Relaxed point defects in Tl2CN2 (P-1)

Each is one defect in a periodic cell, named by the atoms that it adds and removes. Nearby atoms may have rearranged, and its site needn't be the most stable one. Unless it was free, the lattice is the bulk crystal's, which may come from another functional.

One N vacancy (C12N23Tl24, charge -3), loosely relaxed in r2SCAN+rVV10:
59
Lattice="-10.6941 0.0059 -0.0103 4.074 -3.7988 -9.2091 1.1574 -8.1479 9.2167" pbc="T T T"
N -0.2 -3.59 -8.569
N -5.577 -4.08 -8.427
N -2.874 -3.033 -6.7
Tl -1.211 -4.941 -6.378
N 2.481 -3.039 -6.359
Tl -6.599 -4.968 -6.134
C -3.851 -3.203 -5.952
C 1.395 -3.107 -5.782
N -4.829 -3.399 -5.239
N 0.283 -3.132 -5.241
N 1.039 -6.749 -3.897
N -4.305 -6.804 -3.823
C -5.437 -6.752 -3.325
C -0.067 -6.763 -3.345
Tl -2.858 -4.832 -3.037
Tl 2.579 -4.811 -2.956
Tl -5.565 -2.401 -3.035
Tl -2.775 -8.693 -2.935
Tl 2.378 -8.642 -2.788
N -6.531 -6.727 -2.763
Tl -0.119 -2.686 -2.795
N -1.136 -6.784 -2.73
N -3.663 -5.811 -0.774
N 1.501 -5.945 -0.746
Tl -0.148 -7.887 -0.404
Tl -5.436 -7.703 -0.299
Tl -7.894 -1.852 -0.291
Tl -2.817 -1.721 -0.309
C -0.026 -11.712 -0.101
C -2.676 -5.955 -0.051
C 2.515 -6.011 -0.043
Tl -5.43 -4.056 0.078
C -10.646 -0.126 0.068
Tl -2.831 -10.189 0.4
Tl -0.006 -4.136 0.372
Tl 2.881 -10.024 0.602
N -7.169 -6.06 0.656
N -1.683 -6.108 0.675
N -4.314 -5.351 2.664
N 0.919 -5.043 2.705
Tl -2.698 -3.42 2.836
Tl 0.062 -9.368 2.854
Tl -2.607 -7.195 2.856
Tl -8.096 -7.001 2.866
Tl -7.998 -3.217 2.917
C -5.4 -5.242 3.226
C -0.117 -5.189 3.36
Tl -5.434 -9.062 3.507
N -6.519 -5.128 3.749
N -1.189 -5.341 3.954
N -0.312 -8.897 5.35
C -7.23 -8.709 5.512
C -1.389 -8.882 5.963
Tl -4.304 -7.184 6.075
Tl 0.945 -6.889 6.334
N -2.411 -8.872 6.643
N -7.767 -8.802 6.568
N -5.105 -7.928 8.386
N 0.202 -8.097 8.594

One N vacancy (C12N23Tl24, charge +1), loosely relaxed in r2SCAN+rVV10:
59
Lattice="-10.6941 0.0059 -0.0103 4.074 -3.7988 -9.2091 1.1574 -8.1479 9.2167" pbc="T T T"
N -5.548 -3.908 -8.631
N -0.22 -3.877 -8.517
N -2.882 -3.028 -6.41
N 2.514 -2.97 -6.446
Tl -6.497 -4.854 -6.33
Tl -1.124 -4.866 -6.246
C 1.43 -2.975 -5.861
C -3.966 -2.987 -5.835
N 0.308 -2.96 -5.343
N -5.101 -2.948 -5.331
N -4.341 -6.769 -3.852
N 1.011 -6.798 -3.842
C -5.454 -6.783 -3.312
C -0.113 -6.764 -3.327
Tl -2.881 -8.67 -2.873
Tl 2.44 -8.668 -2.905
Tl -2.878 -4.937 -2.917
Tl 2.476 -4.936 -2.927
Tl -5.466 -2.767 -2.873
Tl -0.109 -2.668 -2.921
N -6.52 -6.81 -2.694
N -1.195 -6.75 -2.739
N -3.776 -5.867 -0.666
N 1.569 -5.843 -0.656
Tl -5.486 -7.773 -0.4
Tl -0.117 -7.777 -0.437
Tl -7.987 -1.83 -0.405
Tl -2.712 -1.786 -0.423
C -0.096 -11.915 0.034
C -2.736 -5.977 -0.004
C -8.087 -5.941 -0.003
Tl -2.737 -10.092 0.505
Tl 2.637 -10.099 0.455
Tl -5.321 -4.17 0.494
Tl -0.014 -4.148 0.454
N -1.699 -6.082 0.658
N -7.052 -6.046 0.664
N 1.03 -5.148 2.722
N -4.33 -5.203 2.756
Tl -0.035 -9.251 2.892
Tl -7.996 -7.03 2.91
Tl -2.595 -7.047 2.929
Tl -7.957 -3.277 2.911
Tl -2.638 -3.286 2.901
Tl -5.4 -9.185 3.024
C -0.04 -5.162 3.33
C -5.404 -5.206 3.36
N -6.522 -5.192 3.89
N -1.155 -5.166 3.866
N -0.489 -8.979 5.367
C -6.457 -9.043 5.644
C -1.611 -8.961 5.887
N -7.554 -8.956 6.077
Tl 0.925 -7.054 6.178
Tl -4.4 -7.12 6.295
N -2.693 -8.958 6.479
N 0.158 -8 8.479
N -5.211 -8.007 8.582
C -9.498 -8.123 9.129

One N vacancy (C12N23Tl24, charge -1), loosely relaxed in r2SCAN+rVV10:
59
Lattice="-10.6941 0.0059 -0.0103 4.074 -3.7988 -9.2091 1.1574 -8.1479 9.2167" pbc="T T T"
N -5.481 -3.946 -8.593
N -0.199 -3.747 -8.56
N -2.802 -3.077 -6.564
Tl -1.102 -4.909 -6.378
Tl -6.448 -4.947 -6.319
N 2.584 -3.065 -6.276
C -3.844 -3.184 -5.903
C 1.468 -3.097 -5.762
N -4.91 -3.283 -5.302
N 0.316 -3.093 -5.304
N -4.333 -6.785 -3.841
N 0.989 -6.75 -3.841
C -5.478 -6.763 -3.362
C -0.136 -6.748 -3.319
Tl 2.509 -4.871 -3.013
Tl -5.509 -2.452 -2.989
Tl -2.816 -8.69 -2.868
Tl -3.011 -4.831 -2.934
Tl -0.199 -2.756 -2.882
Tl 2.336 -8.701 -2.83
N -6.578 -6.774 -2.814
N -1.216 -6.747 -2.73
N -3.764 -5.903 -0.654
N 1.553 -5.766 -0.725
Tl -7.954 -1.803 -0.492
Tl -5.516 -7.794 -0.4
Tl -0.043 -7.811 -0.436
Tl -2.716 -1.727 -0.368
C -8.081 -5.846 -0.111
C -5.374 -11.926 -0.003
C -0.065 -11.827 -0.033
C -2.72 -6.012 -0.006
Tl -5.288 -4.099 0.352
Tl -2.72 -10.107 0.529
N -7.031 -5.948 0.532
Tl -0.051 -4.137 0.463
Tl 2.78 -10.042 0.601
N -1.679 -6.121 0.654
Tl -8.012 -7.04 2.716
N -4.309 -5.289 2.746
N 0.98 -5.103 2.747
Tl 0.055 -9.325 2.898
Tl -2.569 -7.138 2.903
Tl -2.648 -3.361 2.93
Tl -7.921 -3.29 2.914
C -5.398 -5.279 3.321
Tl -5.411 -9.14 3.403
C -0.073 -5.19 3.379
N -6.525 -5.26 3.834
N -1.172 -5.277 3.939
N -0.361 -8.956 5.353
C -7.334 -8.77 5.39
C -1.435 -8.881 5.967
Tl -4.464 -7.29 6.066
Tl 0.877 -6.929 6.298
N -7.849 -8.842 6.454
N -2.447 -8.807 6.656
N -5.178 -7.973 8.508
N 0.188 -7.968 8.6

One C vacancy (C11N24Tl24, charge -4), relaxed in r2SCAN+rVV10:
59
Lattice="-10.6941 0.0059 -0.0103 4.074 -3.7988 -9.2091 1.1574 -8.1479 9.2167" pbc="T T T"
N -0.437 -4.225 -8.412
Tl -6.625 -4.715 -7.58
N -2.766 -3.077 -6.381
Tl -1.199 -4.948 -6.17
N 2.529 -2.949 -6.24
C -3.865 -2.996 -5.821
C 1.409 -3.005 -5.757
N 0.246 -3.058 -5.321
N -4.987 -2.899 -5.333
N -4.361 -6.824 -3.86
N 1.016 -6.824 -3.824
C -5.461 -6.783 -3.298
C -0.09 -6.805 -3.281
Tl 2.475 -4.892 -2.993
Tl -2.899 -8.754 -2.921
Tl -2.855 -4.92 -2.941
Tl -5.474 -2.65 -2.921
Tl -0.156 -2.622 -2.878
Tl 2.653 -8.827 -2.842
N -6.521 -6.758 -2.673
N -1.161 -6.806 -2.666
N -3.751 -5.879 -0.69
N 1.621 -5.815 -0.711
Tl -2.795 -2.026 -0.528
Tl -8.088 -1.43 -0.452
Tl -0.096 -7.899 -0.388
Tl -5.461 -7.805 -0.312
N -1.403 -0.371 -0.201
C -2.731 -5.971 -0.001
C 2.616 -5.972 0.003
C -5.348 -0.006 -0.005
N -4.063 -11.572 0.205
Tl -0.002 -4.135 0.312
Tl -5.367 -4.043 0.385
Tl 2.614 -10.516 0.45
Tl -2.663 -9.924 0.522
N -7.084 -6.123 0.707
N -1.711 -6.064 0.687
N 1.057 -5.183 2.673
N -4.302 -5.136 2.663
Tl -8.116 -3.114 2.843
Tl -5.3 -9.316 2.873
Tl 0.013 -9.288 2.916
Tl -2.607 -7.022 2.937
Tl -2.565 -3.187 2.919
Tl -7.937 -7.05 2.989
C -0.004 -5.158 3.296
C -5.373 -5.136 3.278
N -6.479 -5.117 3.822
N -1.103 -5.117 3.858
N -0.473 -9.042 5.329
N -5.706 -8.882 5.317
C -6.87 -8.933 5.752
C -1.596 -8.944 5.817
N -7.99 -8.987 6.234
Tl -4.265 -6.991 6.172
N -2.695 -8.862 6.376
Tl 1.163 -7.222 7.586
N -5.027 -7.733 8.409

One Tl vacancy (C12N24Tl23, charge -1), loosely relaxed in r2SCAN+rVV10:
59
Lattice="-10.6941 0.0059 -0.0103 4.074 -3.7988 -9.2091 1.1574 -8.1479 9.2167" pbc="T T T"
N -0.173 -4.003 -8.5
N -5.678 -4.028 -8.402
N -2.846 -3.036 -6.471
N 2.491 -3.034 -6.428
Tl -1.145 -4.908 -6.281
Tl -6.475 -4.893 -6.193
C -3.909 -3.023 -5.845
C 1.41 -3.049 -5.835
N 0.291 -3.056 -5.31
N -5.011 -2.999 -5.287
N 1.004 -6.764 -3.873
N -4.314 -6.749 -3.879
C -5.432 -6.74 -3.35
C -0.11 -6.741 -3.338
Tl 2.462 -4.883 -2.968
Tl -2.881 -4.838 -2.962
Tl -2.848 -8.667 -2.93
Tl 2.469 -8.646 -2.872
N -6.508 -6.741 -2.75
Tl -5.576 -2.574 -2.791
Tl -0.017 -2.551 -2.814
N -1.182 -6.731 -2.732
N -3.773 -5.789 -0.673
N 1.589 -5.848 -0.687
Tl -5.422 -7.776 -0.459
Tl -2.712 -1.874 -0.47
Tl -0.157 -7.759 -0.42
C 2.626 -5.978 -0.028
C -2.737 -5.893 -0.008
C -5.242 -0.046 -0.029
C -0.028 -0.115 0.081
Tl -2.752 -10.438 0.354
Tl -5.394 -4.115 0.45
Tl 2.641 -10.215 0.475
Tl 0.083 -4.089 0.455
N -7.033 -6.096 0.625
N -1.703 -6.002 0.66
N -4.289 -5.214 2.727
N 1.04 -5.26 2.759
Tl -8.002 -3.277 2.848
Tl -5.296 -9.299 2.864
Tl 0.004 -9.295 2.906
Tl -7.92 -7.09 2.901
Tl -2.581 -7.059 2.91
Tl -2.615 -3.293 2.887
C -5.372 -5.202 3.313
C -0.038 -5.233 3.352
N -6.498 -5.173 3.824
N -1.159 -5.191 3.876
N -5.725 -8.892 5.32
N -0.437 -8.882 5.338
C -6.906 -8.82 5.709
C -1.547 -8.895 5.882
N -8.065 -8.752 6.08
Tl -4.307 -7.029 6.284
Tl 0.95 -6.97 6.346
N -2.609 -8.907 6.504
N -5.058 -8.05 8.46
N 0.137 -8.124 8.552

One interstitial N atom (C12N25Tl24, charge +1, atomic moments summing to 1.4 μB), relaxed in r2SCAN+rVV10:
61
Lattice="-10.6941 0.0059 -0.0103 4.074 -3.7988 -9.2091 1.1574 -8.1479 9.2167" pbc="T T T"
C 4.018 -3.817 -9.101
N -0.278 -4.037 -8.515
N -5.616 -3.926 -8.489
N -2.809 -3.035 -6.525
N 2.533 -3.044 -6.328
Tl -6.493 -4.947 -6.202
Tl -1.134 -4.895 -6.203
C -3.882 -3.053 -5.921
C 1.43 -2.996 -5.787
N -4.999 -3.05 -5.388
N 0.288 -2.947 -5.312
N -4.319 -6.842 -3.863
N 0.99 -6.706 -3.831
C -5.451 -6.709 -3.381
C -0.136 -6.747 -3.319
Tl -2.866 -8.772 -2.965
Tl -2.896 -4.983 -2.952
Tl 2.407 -4.763 -2.941
Tl -0.312 -2.831 -2.909
Tl -5.374 -2.732 -2.933
Tl 2.505 -8.465 -2.839
N -6.538 -6.582 -2.821
N -1.222 -6.806 -2.741
N -3.781 -5.823 -0.663
N 1.559 -5.804 -0.685
Tl -5.46 -7.73 -0.537
Tl -0.129 -7.738 -0.4
Tl -2.71 -1.899 -0.355
Tl -8.113 -1.906 -0.317
C -8.083 -5.923 -0.058
C -2.749 -5.944 0.008
C -5.374 -0.151 0.009
Tl -2.659 -10.205 0.366
Tl 2.491 -10.186 0.533
Tl -5.342 -4.128 0.458
Tl -0.016 -4.149 0.526
N -7.034 -6.053 0.583
N -1.72 -6.064 0.679
Tl -5.218 -9.46 2.5
N -4.307 -5.215 2.725
Tl -7.925 -7.094 2.812
N 1.028 -5.255 2.769
Tl -0.021 -9.225 2.933
Tl -7.982 -3.33 2.888
Tl -2.615 -3.301 2.923
Tl -2.613 -7.07 2.957
C -5.391 -5.219 3.308
C -0.038 -5.238 3.391
N -6.521 -5.208 3.812
N -1.147 -5.206 3.939
N -5.271 -8.548 4.909
N -0.455 -8.97 5.406
C -6.359 -8.647 5.412
N -7.551 -8.646 5.808
C -1.558 -8.955 5.963
Tl 0.713 -6.953 6.45
Tl -4.04 -6.904 6.541
N -2.611 -8.947 6.603
N -8.252 -8.962 6.815
N -5.232 -8.19 8.523
N 0.034 -8.049 8.708

One interstitial N atom (C12N25Tl24, charge +3), loosely relaxed in r2SCAN+rVV10:
61
Lattice="-10.6941 0.0059 -0.0103 4.074 -3.7988 -9.2091 1.1574 -8.1479 9.2167" pbc="T T T"
C -1.389 -3.718 -9.024
N -6.108 -4.245 -8.408
N -0.308 -3.866 -8.439
N -5.302 -3.385 -7.816
N -4.663 -4.003 -6.85
C -3.728 -3.325 -6.237
N 2.702 -3.047 -6.221
Tl -0.802 -4.896 -6.046
Tl 3.781 -5.315 -5.837
C 1.584 -2.946 -5.708
N -2.819 -2.946 -5.586
N 0.434 -2.86 -5.256
N -4.219 -6.62 -3.904
N 1.087 -6.63 -3.92
C -5.33 -6.619 -3.352
Tl -5.408 -2.678 -3.444
C -0.005 -6.662 -3.338
Tl -2.807 -8.509 -2.949
Tl 2.537 -8.532 -2.908
Tl -2.789 -4.823 -2.754
Tl 2.463 -4.789 -2.794
Tl -0.077 -2.549 -2.808
N -1.057 -6.695 -2.693
N -6.404 -6.62 -2.749
N -3.764 -6.036 -0.602
N 1.587 -5.795 -0.61
Tl -7.908 -1.881 -0.586
Tl -5.542 -7.865 -0.529
Tl -0.043 -7.663 -0.477
Tl -3.022 -1.873 -0.47
C 4.914 -11.891 -0.05
C -8.077 -5.952 0.042
Tl -2.584 -9.611 0.119
C -2.726 -6.089 0.067
Tl -5.325 -4.301 0.343
Tl -0.057 -4.116 0.454
Tl 2.342 -9.967 0.598
N -7.044 -6.117 0.701
N -1.679 -6.129 0.725
N -4.341 -5.293 2.666
N 1.04 -5.13 2.754
Tl -2.708 -3.5 2.806
Tl -7.868 -3.244 2.847
Tl -5.514 -9.04 2.861
Tl -7.998 -6.945 2.932
Tl 0.083 -9.182 3.045
Tl -2.577 -7.135 2.996
C -5.391 -5.243 3.309
C -0.044 -5.169 3.339
N -6.491 -5.186 3.867
N -1.166 -5.185 3.86
N -5.772 -8.793 5.402
N -0.406 -8.797 5.444
C -1.549 -8.874 5.904
C -6.886 -8.756 5.946
Tl 1.087 -6.859 6.05
N -2.665 -8.978 6.423
Tl -4.28 -6.998 6.374
N -7.952 -8.718 6.565
N -0.012 -7.794 8.398
N -5.375 -7.921 8.798

One interstitial N atom (C12N25Tl24, charge -1), loosely relaxed in r2SCAN+rVV10:
61
Lattice="-10.6941 0.0059 -0.0103 4.074 -3.7988 -9.2091 1.1574 -8.1479 9.2167" pbc="T T T"
N -5.601 -4.082 -8.454
N -0.133 -4.115 -8.444
N -2.844 -3.064 -6.477
N 2.476 -3.04 -6.437
Tl -1.192 -4.963 -6.184
Tl -6.489 -4.869 -6.18
C 1.376 -3.076 -5.888
C -3.923 -3.014 -5.885
N 0.24 -3.09 -5.398
N -5.038 -2.957 -5.354
N -4.32 -6.699 -3.864
N 1.004 -6.732 -3.878
C -5.443 -6.695 -3.348
C -0.1 -6.708 -3.321
Tl 2.462 -4.844 -2.974
Tl 0.008 -2.477 -2.965
Tl -2.842 -8.642 -2.905
Tl 2.45 -8.608 -2.858
Tl -2.873 -4.82 -2.937
Tl -5.531 -2.583 -2.896
N -6.528 -6.703 -2.765
N -1.161 -6.697 -2.697
N 1.585 -5.851 -0.701
N -3.77 -5.796 -0.666
Tl -5.435 -7.762 -0.464
Tl -8.09 -1.949 -0.508
Tl -2.65 -1.95 -0.485
Tl -0.119 -7.782 -0.416
C -8.051 -5.935 -0.073
C -2.746 -5.944 0.01
C -5.253 -0.212 0.116
C 0.015 -0.136 0.059
Tl -2.766 -10.331 0.314
Tl 2.633 -10.268 0.444
Tl 0.024 -4.164 0.443
Tl -5.358 -4.097 0.461
N -7.002 -6.032 0.566
N -1.724 -6.093 0.689
N 0.996 -5.257 2.765
N -4.333 -5.238 2.757
Tl -0.04 -9.296 2.882
Tl -5.378 -9.21 2.937
Tl -7.996 -7.147 2.851
Tl -2.629 -7.082 2.946
Tl -7.999 -3.33 2.88
Tl -2.645 -3.317 2.885
C -5.422 -5.253 3.335
C -0.082 -5.232 3.359
N -6.549 -5.251 3.843
N -1.199 -5.195 3.888
N -5.655 -8.82 5.307
N -0.482 -8.834 5.312
N -8.151 -8.717 5.469
C -6.837 -8.653 5.815
C -1.555 -8.873 5.92
Tl 0.991 -6.91 6.269
Tl -4.34 -7.094 6.459
N -2.579 -8.914 6.604
N -7.435 -8.349 6.987
N 0.171 -8.133 8.57
N -5.133 -8.257 8.676

One interstitial N atom (C12N25Tl24, charge +2, atomic moments summing to 0.7 μB), relaxed in r2SCAN+rVV10:
61
Lattice="-10.6941 0.0059 -0.0103 4.074 -3.7988 -9.2091 1.1574 -8.1479 9.2167" pbc="T T T"
N -5.999 -4.193 -8.5
N -0.342 -3.871 -8.42
N -5.255 -3.245 -7.825
N -4.623 -3.93 -6.826
N 2.663 -3.052 -6.308
C -3.698 -3.339 -6.166
Tl -6.815 -5.233 -6.005
Tl -0.887 -4.895 -6.045
C 1.565 -2.966 -5.751
N -2.802 -2.981 -5.466
N 0.432 -2.891 -5.26
N 1.079 -6.668 -3.899
N -4.237 -6.609 -3.896
Tl -5.368 -2.657 -3.424
C -0.018 -6.685 -3.326
C -5.344 -6.625 -3.338
Tl 2.544 -8.569 -2.891
Tl -2.815 -8.522 -2.934
Tl 2.492 -4.804 -2.845
Tl -0.078 -2.559 -2.809
N -1.073 -6.707 -2.686
N -6.412 -6.646 -2.723
Tl -2.784 -4.831 -2.727
N -3.778 -6.028 -0.579
N 1.598 -5.741 -0.631
Tl -5.546 -7.833 -0.509
Tl -7.995 -1.799 -0.534
Tl -0.015 -7.659 -0.449
Tl -2.967 -1.815 -0.443
C -8.07 -5.909 0.024
C -2.734 -6.077 0.08
C -0.239 -11.853 0.169
Tl -2.581 -9.635 0.194
Tl -5.317 -4.27 0.369
Tl -0.063 -4.098 0.456
Tl 2.385 -10.022 0.567
N -7.043 -6.091 0.688
N -1.684 -6.114 0.732
N -4.359 -5.297 2.688
N 1.021 -5.155 2.747
Tl -5.504 -9.108 2.811
Tl -2.704 -3.458 2.817
Tl -7.889 -3.262 2.843
Tl -8.02 -6.981 2.924
Tl 0.015 -9.251 3.033
Tl -2.592 -7.122 2.995
C -5.416 -5.267 3.322
C -0.058 -5.188 3.34
N -6.518 -5.227 3.877
N -1.177 -5.199 3.87
N -5.762 -8.826 5.372
N -0.412 -8.792 5.439
C -1.547 -8.859 5.915
C -6.874 -8.795 5.915
Tl 1.079 -6.904 6.101
N -2.659 -8.951 6.447
Tl -4.308 -7.016 6.35
N -7.943 -8.759 6.531
N -0.016 -7.821 8.404
N -5.356 -7.887 8.735
C 0.875 -8.097 9.148

One interstitial N atom (C12N25Tl24, charge -2, atomic moments summing to 0.8 μB), loosely relaxed in r2SCAN+rVV10:
61
Lattice="-10.6941 0.0059 -0.0103 4.074 -3.7988 -9.2091 1.1574 -8.1479 9.2167" pbc="T T T"
N -5.813 -4.174 -8.66
N -0.232 -3.937 -8.543
N -2.581 -4.082 -8.233
N 2.584 -2.878 -6.581
Tl -1.17 -4.933 -6.285
Tl -6.448 -4.731 -6.292
C 1.538 -2.921 -5.924
N -4.94 -2.786 -5.94
C -3.786 -2.985 -5.534
N 0.455 -2.963 -5.341
N -2.638 -3.165 -5.136
N 1.101 -6.712 -3.896
N -4.265 -6.639 -3.815
C -0.007 -6.722 -3.343
C -5.393 -6.629 -3.308
Tl 2.531 -8.583 -2.903
Tl 2.481 -4.805 -2.93
Tl -5.437 -2.463 -2.909
Tl -0.11 -2.506 -2.944
Tl -2.82 -8.588 -2.849
N -1.066 -6.737 -2.723
N -6.485 -6.634 -2.738
Tl -2.762 -4.756 -2.733
N -5.83 -0.484 -1.127
N 1.547 -5.908 -0.674
Tl -2.97 -1.682 -0.585
Tl -5.578 -7.975 -0.467
N -3.884 -6.088 -0.465
Tl -0.174 -7.846 -0.431
Tl -8.001 -1.908 -0.333
C -0.178 -0.116 -0.132
C 2.569 -6.033 0.006
C -2.798 -6.128 0.113
C -5.558 -0.26 0.171
Tl -0.075 -4.142 0.327
Tl 2.39 -10.171 0.376
Tl -5.367 -4.268 0.438
Tl -2.923 -10.42 0.63
N -7.102 -6.162 0.676
N -1.703 -6.152 0.691
N 1.008 -5.078 2.661
Tl -0.095 -9.56 2.835
Tl -5.4 -9.019 2.807
N -4.354 -5.159 2.771
Tl -2.654 -3.198 2.836
Tl -8.093 -7.003 2.935
Tl -7.955 -3.172 2.943
Tl -2.584 -7.035 3.03
C -0.055 -5.093 3.284
C -5.439 -5.178 3.355
N -1.157 -5.094 3.841
N -6.563 -5.182 3.871
N -0.226 -8.67 5.208
N -5.752 -8.845 5.258
C -1.396 -8.714 5.618
C -6.857 -8.802 5.82
N -2.541 -8.769 6.039
Tl 1.089 -6.883 6.274
N -7.918 -8.76 6.435
Tl -4.276 -7.007 6.368
N 0.002 -7.989 8.383

One interstitial C atom (C13N24Tl24, charge +4), relaxed in r2SCAN+rVV10:
61
Lattice="-10.6941 0.0059 -0.0103 4.074 -3.7988 -9.2091 1.1574 -8.1479 9.2167" pbc="T T T"
C -1.287 -3.895 -9.002
N -0.239 -4.008 -8.352
N -5.953 -3.698 -8.291
C -6.473 -3.3 -7.096
N 2.887 -3.173 -7.009
C -4.377 -3.166 -6.189
N -3.198 -3.212 -6.207
N -5.667 -3.046 -6.044
C 2.135 -2.878 -6.001
Tl -0.811 -4.687 -5.918
Tl 3.806 -5.88 -5.383
N 1.233 -2.621 -5.276
N 1.124 -6.569 -3.957
N -4.165 -6.72 -3.805
C 0.028 -6.658 -3.382
C -5.279 -6.706 -3.266
Tl -5.495 -2.664 -3.085
Tl -2.754 -8.642 -2.92
Tl 2.5 -8.529 -2.938
N -1.033 -6.747 -2.759
Tl -2.756 -4.857 -2.782
Tl -0.001 -2.48 -2.819
N -6.396 -6.677 -2.737
Tl 2.409 -4.745 -2.624
N -3.808 -6.054 -0.604
N 1.51 -5.924 -0.588
Tl -5.505 -7.962 -0.499
Tl -0.157 -7.751 -0.525
Tl -2.942 -1.997 -0.538
Tl -8.04 -1.815 -0.363
C -0.209 -0.036 -0.016
C -2.767 -6.091 0.057
C 2.547 -6.122 0.06
Tl 2.332 -10.109 0.225
Tl -2.631 -9.974 0.172
Tl -5.472 -4.397 0.271
Tl -0.083 -4.129 0.343
N -7.114 -6.304 0.698
N -1.705 -6.12 0.696
N -4.36 -5.407 2.698
N 1.067 -4.852 2.67
Tl -2.94 -3.464 2.681
Tl 0.002 -9.354 2.857
Tl -8.271 -6.907 2.915
Tl -2.392 -7.047 2.978
Tl -7.654 -3.171 2.951
Tl -5.429 -8.394 3.078
C -0.019 -4.944 3.248
C -5.426 -5.353 3.316
N -1.143 -4.983 3.766
N -6.536 -5.307 3.859
N -0.351 -8.954 5.237
N -5.713 -8.787 5.472
C -1.476 -8.968 5.766
C -6.821 -8.725 6.026
Tl 1.046 -6.946 6.077
N -2.559 -8.984 6.345
Tl -4.181 -7.028 6.473
N -7.88 -8.681 6.652
N 0.184 -8.291 8.303
N -5.218 -8.114 8.728

One interstitial C atom (C13N24Tl24, charge +3, atomic moments summing to 0.4 μB), loosely relaxed in r2SCAN+rVV10:
61
Lattice="-10.6941 0.0059 -0.0103 4.074 -3.7988 -9.2091 1.1574 -8.1479 9.2167" pbc="T T T"
C -1.272 -3.903 -9.087
N -0.216 -4.036 -8.459
N -5.987 -3.741 -8.328
C -6.483 -3.313 -7.131
N 2.885 -3.16 -7.014
N -3.207 -3.343 -6.371
C -4.378 -3.238 -6.282
N -5.653 -3.062 -6.094
Tl -0.803 -4.648 -5.958
C 2.246 -2.775 -5.953
Tl 3.717 -5.891 -5.393
N 1.442 -2.435 -5.156
N 1.143 -6.534 -3.93
N -4.18 -6.718 -3.789
C 0.043 -6.622 -3.365
C -5.288 -6.714 -3.243
Tl -5.529 -2.666 -3.14
Tl -2.729 -8.628 -2.936
Tl 2.475 -8.539 -2.907
Tl 0.008 -2.536 -2.886
Tl -2.767 -4.849 -2.82
N -6.395 -6.705 -2.693
N -1.021 -6.716 -2.745
Tl 2.468 -4.767 -2.558
N -3.833 -5.961 -0.603
Tl -2.962 -2.041 -0.562
Tl -5.467 -7.938 -0.489
Tl -0.207 -7.743 -0.474
N 1.517 -5.974 -0.544
Tl -8.053 -1.797 -0.388
C -0.261 -0.074 -0.035
Tl -2.638 -9.983 0.127
C 2.551 -6.172 0.107
C -2.793 -6.011 0.06
Tl 2.326 -10.103 0.253
Tl -5.526 -4.341 0.316
Tl -0.057 -4.107 0.401
N -7.103 -6.336 0.738
N -1.732 -6.055 0.698
N -4.336 -5.416 2.735
N 1.028 -4.944 2.684
Tl -2.975 -3.423 2.654
Tl 0.047 -9.496 2.917
Tl -7.734 -3.119 2.926
Tl -5.371 -8.366 3.035
Tl -2.335 -7.096 2.969
Tl -8.248 -6.928 2.99
C -5.415 -5.297 3.322
C -0.04 -5.034 3.296
N -6.534 -5.202 3.839
N -1.151 -5.058 3.84
N -0.363 -8.948 5.272
N -5.719 -8.753 5.459
C -1.49 -8.975 5.788
C -6.821 -8.699 6.026
Tl 1.028 -6.958 6.103
N -2.582 -9.003 6.353
Tl -4.174 -7.015 6.441
N -7.874 -8.669 6.661
N 0.114 -8.324 8.3
N -5.217 -8.107 8.666

One interstitial Tl atom (C12N24Tl25, charge +3), relaxed in r2SCAN+rVV10:
61
Lattice="-10.6941 0.0059 -0.0103 4.074 -3.7988 -9.2091 1.1574 -8.1479 9.2167" pbc="T T T"
N -5.605 -3.893 -8.599
N -0.266 -3.863 -8.55
N -2.886 -3.016 -6.467
N 2.553 -3.035 -6.485
Tl -6.475 -4.995 -6.39
Tl -1.141 -4.877 -6.297
C -3.977 -2.962 -5.926
C 1.46 -3.005 -5.89
N 0.343 -3 -5.393
N -5.121 -2.939 -5.42
N 0.967 -6.687 -3.901
N -4.199 -6.455 -3.931
C -5.342 -6.552 -3.473
C -0.111 -6.667 -3.296
Tl 2.342 -8.561 -2.999
N -6.447 -6.693 -2.936
Tl 2.506 -4.884 -2.871
Tl -0.137 -2.773 -2.91
Tl -5.469 -2.708 -2.881
Tl -2.787 -8.508 -2.84
N -1.14 -6.669 -2.616
Tl -2.838 -4.841 -2.614
Tl -5.634 -8.397 -1.279
N 1.77 -6.074 -0.604
Tl -8.087 -1.798 -0.453
Tl -0.048 -7.908 -0.43
Tl -2.691 -1.757 -0.436
N -3.849 -6.188 -0.234
C -0.142 -11.908 -0.005
C -7.939 -6.032 0.116
C -2.692 -6.183 0.248
Tl -5.311 -3.983 0.349
Tl -2.763 -10.121 0.395
Tl 2.566 -10.117 0.409
Tl 0.075 -4.25 0.376
N -1.573 -6.184 0.743
N -6.968 -5.896 0.882
Tl -5.146 -7.222 1.455
N -4.383 -5.371 2.779
N 1.066 -4.989 2.787
Tl -2.719 -3.274 2.85
Tl 0.011 -9.321 2.857
Tl -7.858 -3.157 2.857
Tl -5.474 -9.511 3.098
Tl -8.188 -6.899 3.158
Tl -2.304 -7.054 3.261
C -0.027 -4.98 3.347
C -5.421 -5.181 3.442
N -1.168 -4.974 3.826
N -6.497 -5.012 3.998
N -0.48 -9.044 5.332
N -5.822 -8.934 5.295
C -6.955 -8.939 5.819
C -1.596 -8.988 5.87
Tl 0.902 -7.218 6.167
Tl -4.371 -7.057 6.289
N -8.004 -8.948 6.445
N -2.671 -8.941 6.466
N -5.251 -8.008 8.533
N 0.115 -7.977 8.492
C 1.147 -8.113 9.162
